Relaxed structures: amorphous SiO2/HfO2 with an oxide layer of 50% B and 50% Sn

Each slab has the added oxide between SiO2 below and HfO2 above. Learned potentials melted, quenched and relaxed it. DFT then relaxed only its middle, for up to 12 steps.

A slab (B4Hf24O110Si24Sn4), relaxed in r2SCAN:
166
Lattice="10.5 0 0 0 10.5 0 0 0 29" pbc="T T F"
O 4.976 3.59 5.448
O 7.311 4.863 5.499
O 5.118 6.359 5.508
O 5.819 0.955 5.649
O 6.064 8.851 5.56
O 8.28 0.032 5.78
O 0.345 1.408 5.826
O 8.697 2.614 5.754
O 3.318 1.573 5.926
Si 5.746 4.946 5.964
Si 4.845 2.131 6.2
Si 5.002 7.804 6.238
O 3.46 8.271 6.163
Si 6.719 10.214 6.185
Si 9.296 1.217 6.33
Si 8.514 4.124 6.312
O 9.864 5.05 6.257
Si 1.825 1.175 6.504
O 1.703 10.051 6.51
O 1.164 7.209 6.715
Si 2.095 8.552 6.99
Si 0.31 5.913 7.289
O 5.679 4.941 7.597
O 5.481 2.404 7.71
O 1.847 2.175 7.792
O 7.958 3.794 7.808
O 5.318 7.782 7.838
O 6.62 9.999 7.822
O 9.252 0.925 7.959
O 1.253 4.799 8.021
Si 6.4 3.652 8.281
O 9.771 6.56 8.314
O 2.117 8.838 8.588
Si 1.799 3.466 8.77
Si 5.643 9.071 8.771
O 8.858 8.914 8.988
O 4.357 10.012 9.089
Si 9.047 0.036 9.328
O 3.283 3.763 9.422
Si 9.246 7.437 9.569
O 6.047 3.705 9.825
Si 2.989 9.492 9.779
O 0.998 2.794 10.048
O 10.453 0.242 10.082
O 4.606 5.861 10.181
O 6.275 8.736 10.187
Si 4.568 4.24 10.307
O 8.088 6.514 10.298
O 2.38 0.331 10.45
O 7.997 0.662 10.444
Si 1.056 1.226 10.699
O 10.363 7.71 10.732
O 3.235 8.164 10.699
O 9.494 4.44 11.19
Si 4.058 6.898 11.28
Si 8.349 5.531 11.594
Si 5.817 8.967 11.731
O 4.641 3.712 11.843
O 4.564 10.006 11.919
Si 7.618 0.755 12.057
O 3.026 5.95 12.088
O 5.319 7.471 12.142
O 0.77 1.679 12.213
O 6.693 2.071 12.315
O 7.074 4.767 12.258
Si 10.248 7.67 12.356
O 7.02 9.767 12.424
Hf 0.107 3.512 12.5
Si 6.038 3.533 12.696
O 9.102 6.542 12.678
B 1.907 6.05 12.804
O 1.199 7.204 12.927
O 10.043 9.091 13.037
B 3.902 9.899 13.114
O 8.81 0.831 13.152
O 2.788 0.128 13.39
O 1.358 4.899 13.394
O 9.251 3.526 13.818
O 4.408 9.051 14.064
Si 9.449 10.171 14.122
O 5.685 3.717 14.275
B 2.969 0.646 14.678
O 3.711 1.74 14.771
O 3.306 6.423 14.807
O 8.393 9.332 15.025
O 0.009 0.301 15.158
O 7.989 6.401 15.185
Sn 8.706 4.62 15.317
Sn 1.701 5.578 15.542
Sn 3.229 8.332 15.468
Sn 4.347 3.35 15.72
O 2.52 10.352 15.75
O 2.402 3.724 15.965
O 1.303 7.641 15.985
O 0.038 4.582 16.108
Hf 8.357 7.905 16.352
O 7.605 3.646 16.513
Hf 0.803 0.243 17
O 4.241 8.39 17.125
O 4.683 4.838 17.218
O 4.916 2.315 17.37
O 10.232 1.981 17.47
O 9.545 6.604 17.511
O 9.885 9.138 17.461
O 1.873 5.636 17.654
Hf 1.141 3.493 17.754
O 2.16 1.639 17.933
O 7.174 8.39 17.942
Hf 6.436 3.665 18.076
Hf 1.011 7.522 18.062
O 6.937 5.927 18.241
O 1.889 9.388 18.226
O 7.26 1.725 18.495
Hf 3.683 5.45 18.921
B 6.662 7.211 18.867
Hf 3.813 2.064 19.037
Hf 3.803 8.909 18.953
Hf 8.983 2.159 19.119
O 2.583 3.781 19.18
Hf 8.771 5.674 19.205
Hf 8.826 9.005 19.236
O 10.333 3.981 19.321
O 2.662 7.232 19.331
O 5.292 7.338 19.423
O 4.564 0.249 19.511
O 7.867 3.917 19.493
O 9.809 0.286 19.601
O 5.022 3.814 19.639
O 10.246 7.507 19.674
O 7.686 7.348 19.913
O 3.829 2.091 21.266
O 9.08 2.087 21.265
O 3.831 5.584 21.261
O 9.079 5.589 21.261
O 3.829 9.101 21.258
O 9.077 9.099 21.257
O 1.104 2.089 21.465
O 6.355 2.086 21.455
O 1.101 5.586 21.458
O 6.353 5.582 21.462
O 1.102 9.091 21.455
O 6.351 9.086 21.458
Hf 5.236 0.337 21.747
Hf 10.486 0.339 21.75
Hf 5.242 7.335 21.748
Hf 10.489 7.339 21.745
Hf 5.236 3.833 21.752
Hf 10.488 3.836 21.753
Hf 7.819 2.084 22.848
Hf 2.574 5.586 22.844
Hf 7.824 5.583 22.846
Hf 2.573 9.091 22.842
Hf 7.824 9.088 22.844
Hf 2.573 2.088 22.852
O 3.862 0.339 23.22
O 9.111 0.336 23.222
O 3.864 3.838 23.224
O 9.112 3.838 23.221
O 3.866 7.34 23.214
O 9.116 7.34 23.214
O 1.42 0.336 23.276
O 6.669 0.337 23.273
O 1.423 3.84 23.279
O 6.672 3.832 23.277
O 1.427 7.339 23.267
O 6.677 7.334 23.273

A slab (B4Hf24O110Si24Sn4), relaxed in r2SCAN:
166
Lattice="10.5 0 0 0 10.5 0 0 0 30" pbc="T T F"
O 4.485 0.013 5.223
O 4.401 7.62 5.286
O 4.502 2.638 5.769
Si 3.951 9.093 5.822
O 2.312 8.982 5.863
O 3.802 5.15 5.965
Si 5.057 1.201 6.22
O 6.688 1.162 6.385
O 2.048 3.235 6.597
Si 3.596 3.694 6.614
Si 4.222 6.594 6.566
O 0.42 6.954 7
Si 1.615 8.083 7.072
O 10.227 4.294 7.223
O 8.996 0.065 7.272
O 5.656 6.439 7.309
O 4.698 9.013 7.286
O 8.428 6.353 7.498
O 2.917 7.122 7.481
Si 7.608 0.792 7.701
O 4.47 0.941 7.737
Si 0.862 3.185 7.697
Si 9.959 5.845 7.739
O 0.477 1.61 7.88
O 0.916 9.347 7.873
Si 10.395 0.1 8.134
O 4.059 3.789 8.161
Si 6.963 6.134 8.201
Si 5.059 10.08 8.433
O 6.933 4.547 8.491
O 8.03 2.126 8.572
O 6.671 10.283 8.6
O 1.39 3.783 9.124
Si 5.356 4.085 9.144
O 10.146 5.671 9.379
O 6.717 7.128 9.466
O 10.089 0.147 9.733
O 4.445 9.434 9.758
O 5.505 2.781 10.068
Si 0.256 4.312 10.095
Si 8.161 2.721 10.163
O 9.739 3.045 10.211
O 5.029 5.298 10.177
Si 5.839 6.593 10.734
O 7.719 4.126 11.005
O 7.408 1.652 11.202
Si 4.831 9.538 11.332
Si -0.001 10.382 11.26
O 4.873 0.667 11.436
O 4.641 7.502 11.384
O 1.594 10.065 11.353
Si 5.778 1.974 11.47
O 1.042 4.522 11.458
O 9.602 9.101 11.695
O 7.01 6.454 11.841
O 6.337 9.197 11.857
Si 7.987 5.196 12.2
O 10.243 1.096 12.318
O 9.524 5.771 12.377
O 3.558 9.288 12.402
O 1.55 6.84 12.481
B 2.244 9.754 12.496
Si 0.632 5.515 12.65
Sn 8.006 9.247 12.74
O 5.34 2.678 12.851
Sn 3.398 7.166 13.033
O 7.5 4.812 13.678
O 4.466 5.7 13.695
O 1.698 9.698 13.72
Si 9.918 1.328 13.902
O 0.97 4.731 14.019
O 8.639 0.199 14.101
O 9.591 2.895 14.133
O 8.218 7.993 14.186
Si 4.857 2.404 14.428
O 3.275 2.21 14.807
O 3.015 8.005 14.764
B 2.351 9.172 14.853
O 5.583 1.096 15.011
Si 10.433 3.991 15.05
Sn 7.955 6.163 15.04
O 0.405 0.932 15.078
O 5.406 3.748 15.183
Si 4.861 5.266 15.215
O 9.523 5.182 15.575
O 6.075 6.306 15.766
O 10.42 8.226 15.845
Sn 8.814 9.475 15.811
O 2.381 9.94 15.992
O 6.852 9.376 16.058
Hf 1.968 1.601 16.262
O 0.678 3.316 16.331
O 3.724 5.373 16.311
O 8.454 7.218 16.714
O 4.401 8.961 16.803
Hf 5.773 0.427 16.888
B 9.844 7.528 16.865
B 3.229 9.596 17.228
Hf 5.92 7.844 17.411
O 6.919 1.848 17.51
O 9.321 10.121 17.549
O 3.721 0.53 17.612
O 2.734 2.886 17.85
O 1.157 0.923 18.045
O 9.057 4.352 18.039
Hf 3.744 4.569 18.137
O 10.293 7.425 18.131
O 2.403 8.998 18.271
O 1.886 5.433 18.478
O 6.248 9.573 18.531
Hf 0.492 3.756 18.607
O 5.709 4.244 18.631
O 4.473 6.896 18.584
O 7.034 6.843 18.753
Hf 0.292 9.683 18.854
Hf 7.58 3.023 19.015
Hf 8.87 6.078 19.136
Hf 2.784 1.234 19.44
Hf 2.521 7.199 19.493
O 9.542 2.445 19.722
O 10.452 5.106 20.035
Hf 5.77 5.848 20.06
O 6.808 1.516 20.231
O 1.56 2.92 20.189
O 7.607 4.771 20.188
O 3.764 5.105 20.208
O 9.126 9.68 20.201
O 0.895 8.19 20.253
Hf 7.13 9.858 20.264
O 4.127 2.482 20.447
O 1.142 0.364 20.53
O 3.722 0.043 20.791
O 6.567 8.043 20.958
O 9.075 7.02 21.062
O 3.286 7.434 21.285
Hf 0.055 1.952 21.477
Hf 2.92 3.756 21.635
Hf 5.484 1.841 21.879
Hf 10.182 8.847 21.915
Hf 10.255 5.497 22.017
O 6.07 5.724 22.024
O 6.322 10.373 22.094
O 1.778 5.244 22.239
Hf 2.681 0.152 22.474
O 9.871 3.577 22.52
O 9.83 0.409 22.617
O 1.929 2.081 22.646
Hf 7.544 7.196 22.555
O 4.563 3.704 22.748
O 7.351 2.284 22.812
O 1.396 9.208 22.778
O 0.309 7.119 23.026
Hf 2.401 7.276 23.029
O 8.486 8.875 23.173
O 4.397 0.895 23.298
O 8.607 5.618 23.262
Hf 8.119 0.533 23.732
O 3.517 9.009 23.73
Hf 5.437 9.46 23.711
Hf 5.205 5.418 23.771
Hf 8.243 3.66 23.947
O 6.003 7.488 23.882
O 3.451 6.149 24.273
O 6.589 4.419 24.745
O 8.842 2.005 24.851
O 6.677 10.341 24.902

A slab (B4Hf24O110Si24Sn4), relaxed in r2SCAN:
166
Lattice="10.5 0 0 0 10.5 0 0 0 29" pbc="T T F"
O 0.985 2.749 5.219
O 1.237 5.369 5.346
O 4.037 5.784 5.417
O 2.121 0.061 5.593
O 10.129 0.573 5.594
O 2.299 7.861 5.571
O 9.185 4.072 5.802
Si 1.067 1.28 5.928
Si 0.334 4.105 5.917
O 6.572 4.59 5.905
Si 2.515 6.272 5.894
O 8.583 8.67 5.899
O 7.373 2.01 5.981
O 6.233 7.219 5.965
Si 5.492 5.781 6.231
Si 7.741 3.559 6.433
O 6.373 9.893 6.438
Si 1.964 9.177 6.468
Si 9.562 9.841 6.507
Si 7.108 8.425 6.597
Si 7.122 0.737 6.996
O 0.416 9.106 7.018
O 8.574 0.166 7.523
O 1.441 1.63 7.497
O 0.587 4.054 7.517
O 2.531 6.176 7.512
O 5.068 5.57 7.791
O 2.905 9.26 7.794
O 7.752 3.458 8.088
O 3.155 3.699 8.062
Si 1.657 3.068 8.234
O 7.347 8.009 8.157
O 6.284 1.317 8.253
Si 3.575 5.255 8.346
Si 6.902 2.57 9.198
Si 2.593 9.003 9.349
Si 7.652 7.803 9.688
O 1.326 8.035 9.709
O 1.36 3.021 9.869
O 3.444 5.58 9.886
O 6.961 6.382 10.036
O 9.243 7.896 10.012
O 2.26 10.453 9.982
O 6.295 3.837 10.065
O 3.87 8.418 10.171
O 7.364 1.662 10.438
O 6.849 9.018 10.379
Si 0.125 8.155 10.816
Si 6.576 5.145 10.993
Si 1.595 2.993 11.502
Si 3.627 5.394 11.468
O 0.306 9.644 11.508
Si 1.753 10.422 11.527
O 5.191 5.283 11.817
Si 3.789 8.295 11.802
O 2.756 4.095 11.896
O 1.889 1.459 11.975
O 0.282 6.982 11.953
Si 6.722 9.064 11.976
Si 7.429 1.53 12.056
O 9.009 1.704 12.25
O 7.713 5.341 12.179
O 3.186 6.806 12.164
O 5.254 8.543 12.425
O 2.753 9.421 12.356
O 6.971 0.035 12.494
O 0.403 3.385 12.543
O 7.939 8.068 12.452
O 6.582 2.5 13.03
Si 7.872 6.626 13.173
Si 9.87 2.408 13.403
Sn 0.621 6.526 13.842
O 10.465 1.168 14.249
O 9.155 6.389 14.183
O 6.638 6.89 14.153
O 8.891 3.377 14.267
O 3.876 0.989 14.729
B 6.129 5.896 14.921
Hf 6.854 2.683 15.02
O 2.08 6.98 14.953
O 0.432 4.862 15.101
O 6.974 4.832 15.182
O 4.844 5.924 15.235
O 7.462 0.818 15.265
B 2.183 8.363 15.286
O 1.05 9.1 15.285
O 3.488 8.639 15.506
B 1.318 3.893 15.637
B 7.589 10.045 15.696
O 2.644 4.2 15.779
Sn 8.937 4.862 15.834
O 6.486 9.223 15.786
Sn 4.724 10.083 15.767
Hf 0.223 0.338 16.035
O 0.997 2.643 15.98
O 8.794 9.465 16.077
O 5.191 2.877 16.173
Hf 3.09 2.07 16.254
O 8.228 3.185 16.639
Hf 3.714 5.642 16.763
O 1.963 0.521 17.007
O 9.537 6.277 17.131
O 4.464 0.62 17.429
O 6.852 6.613 17.52
Sn 8.296 7.98 17.538
O 2.907 7.138 17.675
O 9.817 0.894 17.797
O 6.809 1.449 18.102
O 4.817 4.848 18.12
O 3.218 2.62 18.172
Hf 5.299 2.802 18.267
Hf 8.582 2.551 18.559
O 9.853 8.432 18.713
O 7.196 9.134 18.661
O 9.849 4.113 18.819
Hf 2.95 0.631 19.121
O 6.947 3.814 19.121
Hf 6.374 5.775 19.293
Hf 10.069 5.985 19.33
O 1.713 9.457 19.279
O 4.346 9.523 19.436
Hf 6.209 0.012 19.463
Hf 3.034 7.888 19.474
Hf 10.297 10.322 19.501
O 1.177 1.321 19.909
O 4.777 1.578 19.911
O 8.234 6.532 19.884
O 1.323 6.732 19.94
O 8.436 1.107 19.986
O 4.777 6.835 19.951
O 3.008 0.143 21.573
O 6.517 0.146 21.571
O 10.018 0.146 21.567
O 3.006 5.395 21.575
O 6.515 5.399 21.571
O 10.012 5.399 21.578
O 3.01 2.667 21.773
O 6.513 2.671 21.764
O 10.011 2.673 21.765
O 3.02 7.92 21.77
O 6.52 7.923 21.762
O 10.023 7.921 21.77
Hf 1.259 1.553 22.056
Hf 4.763 1.555 22.059
Hf 8.264 1.555 22.052
Hf 1.269 6.803 22.064
Hf 4.769 6.806 22.057
Hf 8.269 6.806 22.058
Hf 3.011 4.138 23.159
Hf 6.514 4.14 23.153
Hf 10.012 4.139 23.158
Hf 3.021 9.388 23.159
Hf 6.522 9.388 23.154
Hf 10.022 9.391 23.154
O 1.264 0.177 23.528
O 4.766 0.179 23.527
O 8.273 0.179 23.522
O 1.263 5.428 23.535
O 4.762 5.43 23.525
O 8.26 5.431 23.53
O 1.257 2.986 23.585
O 4.765 2.99 23.584
O 8.261 2.989 23.581
O 1.274 8.236 23.591
O 4.775 8.238 23.585
O 8.269 8.239 23.583

A slab (B4Hf24O110Si24Sn4), relaxed in r2SCAN:
166
Lattice="10.5 0 0 0 10.5 0 0 0 29" pbc="T T F"
O 5.09 1.649 5.243
O 3.092 10.142 5.226
O 2.459 2.173 5.259
O 7.808 2.2 5.508
O 2.63 7.328 5.533
Si 3.602 1.123 5.729
O 10.441 2.784 5.823
O 6.095 4.151 5.77
O 2.141 4.635 5.917
O 9.418 0.23 5.987
Si 6.279 2.517 5.96
O 0.182 6.115 5.979
Si 3.26 8.761 6.076
Si 1.507 3.139 6.156
Si 9.194 1.832 6.285
Si 1.749 6.162 6.309
O 4.846 8.746 6.3
O 8.343 5.433 6.416
O 9.32 8.074 6.543
O 6.265 6.781 6.715
Si 6.777 5.261 6.76
O 7.219 9.412 6.838
Si 9.443 6.507 6.915
Si 8.832 9.543 6.939
Si 6.088 8.315 7.206
O 3.617 1.126 7.359
O 6.202 2.205 7.559
O 2.619 8.9 7.554
O 1.699 2.822 7.75
O 8.988 1.961 7.91
O 1.749 6.509 7.916
O 6.53 4.688 8.26
Si 3.077 2.262 8.387
O 9.324 9.931 8.438
O 4.138 3.494 8.487
O 9.465 6.393 8.546
Si 5.746 3.326 8.637
Si 2.61 7.685 8.628
O 5.972 8.357 8.838
O 3.969 6.852 8.942
Si 9.117 0.891 9.143
O 2.884 1.3 9.722
Si 4.91 7.848 9.909
O 10.424 1.242 10.038
O 1.977 8.05 10.021
Si 9.416 6.685 10.13
O 7.863 0.792 10.201
O 6.001 2.983 10.166
O 4.169 9.346 10.304
O 7.844 6.614 10.436
O 9.978 8.191 10.51
Si 3.792 0.337 10.612
O 10.252 5.679 11.086
Si 0.937 8.434 11.179
O 5.509 7.23 11.255
O 7.365 9.003 11.392
Si 0.249 0.734 11.547
O 4.753 1.216 11.475
O 1.349 10.004 11.471
Si 5.188 2.841 11.56
O 3.808 3.663 11.58
Si 7.12 7.413 11.636
Si 7.874 10.496 11.646
O 2.118 5.196 11.973
O 9.399 0.131 12.176
O 0.899 1.914 12.387
B 2.747 4.071 12.354
Si 0.706 5.88 12.422
O 1.087 7.486 12.456
O 6.259 3.318 12.652
O 6.942 0.534 12.86
O 7.728 6.923 13.014
B 1.659 2.191 13.506
O 2.325 3.378 13.463
O 4.384 10.232 13.622
O 0.115 5.35 13.794
B 5.921 2.982 13.958
Si 5.97 10.318 13.953
O 4.702 2.412 14.124
O 6.417 8.808 14.329
O 9.874 8.928 14.428
O 1.839 1.321 14.535
Hf 8.215 7.738 14.785
O 6.835 3.184 14.944
Hf 3.72 0.91 15.157
O 5.925 0.526 15.433
O 9.941 2.935 15.479
Hf 10.375 4.919 15.771
O 9.106 6.389 15.916
O 6.771 6.886 16.032
O 4.048 6.915 16.118
Hf 5.314 8.349 16.14
Sn 10.133 9.87 16.1
O 1.467 5.706 16.444
O 8.248 9.325 16.398
O 3.603 9.737 16.365
Sn 6.262 2.342 16.62
B 10.434 2.415 16.607
O 4.186 2.17 16.773
O 10.093 1.144 17.059
O 0.77 3.258 17.391
O 0.794 8.929 17.382
Sn 2.898 6.317 17.529
O 6.414 4.128 17.602
Hf 7.673 6.011 17.708
O 9.273 4.82 17.849
O 6.84 0.957 17.91
O 5.995 8.405 17.922
O 1.885 0.993 18.1
Hf 2.804 2.775 18.243
Sn 2.669 9.649 18.203
O 3.619 4.75 18.447
Hf 7.689 9.358 18.396
O 8.785 7.557 18.592
O 2.488 7.729 18.789
O 9.481 9.916 19.242
O 4.199 10.274 19.152
Hf 0.159 0.997 19.442
Hf 10.409 4.194 19.418
Hf 0.196 8.05 19.365
O 4.236 2.563 19.524
Hf 5.528 4.288 19.488
Hf 5.603 0.977 19.593
O 9.439 2.517 19.602
O 6.753 5.879 19.561
O 0.702 6.124 19.705
O 1.502 2.897 19.882
O 1.396 9.719 19.949
O 6.677 2.784 20.029
O 6.821 9.917 20.056
O 0.226 0.992 21.595
O 5.476 0.987 21.607
O 0.221 4.488 21.596
O 5.471 4.482 21.609
O 0.224 7.99 21.597
O 5.473 7.978 21.609
O 2.755 0.987 21.791
O 8.004 0.985 21.801
O 2.751 4.491 21.793
O 7.998 4.482 21.809
O 2.753 7.989 21.793
O 8.002 7.984 21.804
Hf 1.638 2.738 22.075
Hf 6.887 2.732 22.096
Hf 1.637 6.239 22.077
Hf 6.887 6.233 22.095
Hf 1.638 9.739 22.077
Hf 6.89 9.734 22.091
Hf 4.221 0.985 23.188
Hf 9.479 0.986 23.186
Hf 4.22 4.486 23.19
Hf 9.479 4.483 23.188
Hf 4.22 7.986 23.19
Hf 9.477 7.985 23.187
O 0.274 2.738 23.553
O 3.075 2.738 23.604
O 5.517 2.732 23.568
O 8.332 2.732 23.621
O 0.273 6.237 23.554
O 3.075 6.24 23.609
O 5.518 6.231 23.568
O 8.333 6.237 23.617
O 0.272 9.741 23.552
O 3.074 9.737 23.612
O 5.516 9.735 23.558
O 8.331 9.737 23.617

A slab (B4Hf24O110Si24Sn4), relaxed in r2SCAN:
166
Lattice="10.5 0 0 0 10.5 0 0 0 29" pbc="T T F"
O 4.387 8.602 5.236
O 2.157 7.042 5.376
O 7.006 9.18 5.401
O 1.742 9.541 5.454
O 4.971 0.527 5.646
O 9.665 8.575 5.663
Si 2.89 8.423 5.811
Si 5.517 9.542 5.953
O 5.868 2.868 6.09
O 2.182 4.626 6.116
O 10.315 5.756 6.056
O 10.125 0.453 6.184
O 7.888 6.806 6.16
Si 8.16 8.385 6.235
O 8.047 4.34 6.26
Si 0.329 9.527 6.274
O 3.144 2.26 6.399
Si 1.388 6 6.353
Si 4.702 1.822 6.557
O 0.4 2.81 6.574
Si 8.85 5.644 6.724
Si 1.938 3.24 6.878
Si 7.188 3.207 6.982
O 8.286 2.009 7.138
Si 9.874 1.693 7.155
O 3.113 8.473 7.428
O 5.635 9.435 7.566
O 8.072 8.752 7.829
O 0.643 9.047 7.811
O 1.496 6.551 7.885
O 4.987 1.571 8.15
O 8.966 5.626 8.348
Si 1.843 8.073 8.353
O 1.97 3.516 8.463
O 6.578 3.609 8.452
O 10.328 1.296 8.64
Si 6.776 9.222 8.693
Si 5.52 2.636 9.281
O 7.232 0.003 9.514
O 6.277 8.018 9.613
O 2.395 8.186 9.848
Si 2.332 3 9.941
Si 9.283 6.012 9.903
O 4.034 3.149 10.013
Si 10.411 1.019 10.203
O 10.147 7.378 10.2
O 5.418 5.641 10.418
O 1.39 1.79 10.471
O 10.063 4.693 10.493
O 0.084 9.962 10.477
O 6.34 2.12 10.562
O 7.909 6.21 10.7
Si 6.442 6.874 10.746
Si 7.416 0.904 10.848
O 8.973 1.446 10.885
O 2.059 4.184 11.073
Si 10.412 8.581 11.304
Si 2.754 8.212 11.454
Hf 4.021 5.021 11.577
Si 0.491 4.444 11.801
O 3.817 9.376 11.83
O 3.287 6.753 11.925
O 6.945 0.103 12.148
O 6.079 7.566 12.137
O 1.298 8.438 12.12
O 9.202 8.736 12.348
O 0.647 5.79 12.61
O 0.118 3.143 12.655
Sn 5.559 9.354 12.791
O 4.93 4.126 13.028
O 2.523 1.646 13.476
O 7.172 4.697 13.486
B 6.11 3.866 13.659
O 4.736 1.113 13.794
Si 8.99 8.388 13.939
O 7.969 7.144 13.954
B 3.382 0.836 14.144
Sn 0.913 2.356 14.302
O 6.236 2.811 14.513
Sn 0.561 6.145 14.543
Si 7.906 5.656 14.581
O 10.362 7.969 14.62
O 5.523 9.073 14.684
O 0.047 0.643 14.799
B 5.452 1.739 14.798
O 8.407 9.599 14.843
O 1.575 4.256 14.869
O 9.398 5.13 14.936
O 3.112 10.424 15.083
O 2.201 6.831 15.265
Si 9.356 0.014 15.838
O 6.964 5.734 15.882
O 5.266 1.318 16.087
B 2.001 3.913 16.149
O 1.689 2.558 16.336
Hf 4.446 9.505 16.288
O 8.432 1.277 16.377
O 4.411 7.415 16.54
O 2.542 4.715 17.089
Sn 2.346 6.931 17.192
Hf 6.138 6.863 17.205
O 9.958 9.732 17.158
O 2.694 8.929 17.426
O 6.526 8.792 17.475
O 6.705 3.4 17.75
O 10.066 3.62 17.754
O 0.459 6.381 17.914
Hf 5.182 2.014 18.034
Hf 8.447 2.327 18.032
O 4.592 0.077 18.235
O 3.327 2.677 18.322
Hf 1.261 2.299 18.352
O 5.272 5.669 18.539
O 8.122 5.975 18.709
O 6.903 1.12 18.894
O 9.939 1.309 18.946
Hf 9.996 5.16 19.034
O 2.91 6.511 19.041
O 1.768 0.528 19.07
Hf 10.308 9.844 19.132
Hf 3.37 4.64 19.249
Hf 3.092 9.496 19.3
Hf 6.608 9.696 19.252
Hf 6.77 4.648 19.395
O 1.409 3.82 19.709
O 8.483 9.053 19.721
O 8.465 3.561 19.831
O 1.313 8.647 19.835
O 5.064 3.454 19.852
O 4.953 8.698 19.873
O 3.2 4.768 21.46
O 6.702 4.765 21.459
O 10.199 4.768 21.458
O 3.207 10.014 21.455
O 6.701 10.017 21.457
O 10.208 10.019 21.454
O 3.203 2.24 21.645
O 6.698 2.24 21.65
O 6.705 7.487 21.647
O 10.2 2.242 21.652
O 3.201 7.489 21.655
O 10.197 7.491 21.653
Hf 1.451 3.357 21.938
Hf 4.95 3.359 21.94
Hf 8.449 3.357 21.94
Hf 1.45 8.605 21.938
Hf 4.954 8.605 21.939
Hf 8.45 8.607 21.938
Hf 3.203 0.769 23.037
Hf 6.7 0.772 23.041
Hf 10.202 0.77 23.038
Hf 3.198 6.019 23.045
Hf 6.701 6.021 23.042
Hf 10.196 6.02 23.044
O 1.448 4.724 23.414
O 4.947 4.727 23.415
O 8.448 4.727 23.414
O 1.455 9.974 23.409
O 4.954 9.977 23.411
O 8.455 9.98 23.406
O 1.455 1.915 23.462
O 4.948 1.92 23.468
O 8.449 1.92 23.467
O 1.444 7.166 23.468
O 4.953 7.168 23.466
O 8.447 7.172 23.473
